Relaxed structures: AgNbO3/PbSnO3 on KTa0.5Nb0.5O3(001)

Each layer is strained to the substrate's lattice, and an alloy is one ordered cell. In a superlattice, the layers' middles were held while the interfaces relaxed.

Bulk AgNbO3, strained in its (001) plane, started from a⁻a⁻c⁺ tilts (AgNbO3), relaxed in r2SCAN:
{"group": "Pnma", "cell": {"a": 5.647, "b": 7.774, "c": 5.647}, "sites": [["Ag", "4c", 0.0001, 0.75, 0.4963], ["Nb", "4a", 0, 0, 0], ["O", "4c", 0, 0.75, 0.931], ["O", "8d", 0.2499, 0.0343, 0.7499]]}

Bulk AgNbO3, strained in its (001) plane, started from a⁻a⁻c⁻ tilts (AgNbO3), relaxed in r2SCAN:
{"group": "C2/c", "cell": {"a": 9.566, "b": 5.647, "c": 5.647, "beta": 125.6}, "sites": [["Ag", "4e", 0, 0.253, 0.75], ["Nb", "4d", 0.25, 0.25, 0.5], ["O", "4e", 0, 0.1829, 0.25], ["O", "8f", 0.2167, 0.4881, 0.7286]]}

A superlattice of the two layers (11 Ag, 11 Nb, 72 O, 13 Pb and 13 Sn atoms), relaxed in r2SCAN:
120
Lattice="5.647 0 0 0 5.647 0 0 -0.2117 48.4761" pbc="T T T"
Nb 0.017 5.591 0.031
O 4.061 1.111 0.14
O 4.443 3.994 0.086
Ag 5.643 2.727 1.898
Ag 2.819 5.533 1.907
O 0.35 5.599 1.935
O 2.43 2.825 1.981
O 4.402 1.54 3.61
O 4.081 4.366 3.635
Nb 2.851 2.567 3.865
Nb 5.617 5.399 3.913
O 1.602 1.192 4.143
O 1.216 4.033 4.16
O 5.265 0.041 5.829
O 3.188 2.851 5.827
Ag 0.015 2.715 5.855
Ag 2.79 5.537 5.855
O 1.411 1.412 7.507
O 1.412 4.236 7.507
Nb 0 0 7.774
Nb 2.824 2.824 7.774
O 4.235 1.411 8.041
O 4.236 4.235 8.041
O 0.389 0 9.717
Ag 2.845 -0.001 9.717
O 2.434 2.823 9.717
Ag 5.626 2.823 9.717
O 4.235 1.411 11.394
O 4.236 4.235 11.394
Nb 0 0 11.661
Nb 2.824 2.824 11.661
O 1.411 1.412 11.927
O 1.412 4.236 11.927
Ag 2.802 0.001 13.604
O 5.258 0 13.604
Ag 0.021 2.824 13.604
O 3.213 2.824 13.604
O 1.563 1.241 15.266
O 1.252 4.065 15.31
Nb 0.019 0.208 15.539
Nb 2.804 3.023 15.545
O 4.43 1.59 15.786
O 4.036 4.406 15.814
O 0.318 -0.041 17.487
Ag 2.806 0.09 17.461
O 2.489 2.664 17.472
Ag 0.012 2.912 17.48
O 4.336 4.037 19.158
O 4.061 1.172 19.286
Nb 5.623 0.115 19.439
Nb 2.832 2.951 19.421
O 1.543 4.301 19.562
O 1.238 1.48 19.704
O 3.112 2.798 21.374
O 5.395 5.401 21.374
Pb 2.784 0.137 21.534
Ag 5.628 2.885 21.501
O 1.179 1.607 23.127
Sn 5.629 -0.042 23.448
O 1.697 4.499 23.417
O 3.941 1.098 23.534
Sn 2.827 2.812 23.453
O 4.444 3.988 23.758
Pb 2.788 -0.023 25.514
O 0.226 0.132 25.532
O 2.582 2.619 25.535
Pb 0.043 2.727 25.586
O 3.983 4.428 27.473
Sn 0.008 -0.054 27.621
O 4.517 1.633 27.566
Sn 2.82 2.756 27.622
O 1.135 3.9 27.661
O 1.68 1.085 27.814
Pb 2.889 -0.116 29.724
Pb 5.59 2.801 29.704
O 3.038 2.851 29.71
O 5.44 5.476 29.711
O 1.134 1.607 31.698
O 1.69 4.43 31.698
Sn 0 -0.081 31.8
Sn 2.824 2.742 31.8
O 3.957 1.054 31.902
O 4.513 3.877 31.902
O 0.219 -0.098 33.885
Pb 2.761 -0.098 33.885
Pb 0.063 2.726 33.885
O 2.604 2.726 33.885
O 4.513 1.574 35.867
O 3.957 4.398 35.867
Sn 0 -0.114 35.969
Sn 2.824 2.709 35.969
O 1.69 1.021 36.071
O 1.134 3.845 36.071
Pb 2.886 -0.13 38.054
O 5.428 -0.13 38.054
O 3.043 2.693 38.054
Pb 5.584 2.693 38.054
O 1.689 4.354 40.014
Sn 0.002 -0.156 40.144
O 1.133 1.531 40.058
Sn 2.822 2.664 40.141
O 4.512 3.802 40.235
O 3.963 0.983 40.258
Pb 0.053 2.68 42.215
O 2.595 2.717 42.228
O 0.227 5.375 42.234
Pb 2.765 5.427 42.234
O 4.506 1.47 44.152
O 3.949 4.299 44.221
Sn 2.826 2.609 44.312
Sn 5.636 5.44 44.324
O 1.692 0.914 44.412
O 1.137 3.749 44.471
Pb 2.86 -0.177 46.378
O 3.078 2.47 46.388
Pb 5.609 2.638 46.409
O 5.396 5.403 46.406
O 1.494 4.103 48.147
O 1.233 1.236 48.2
Sn 2.808 2.551 48.465
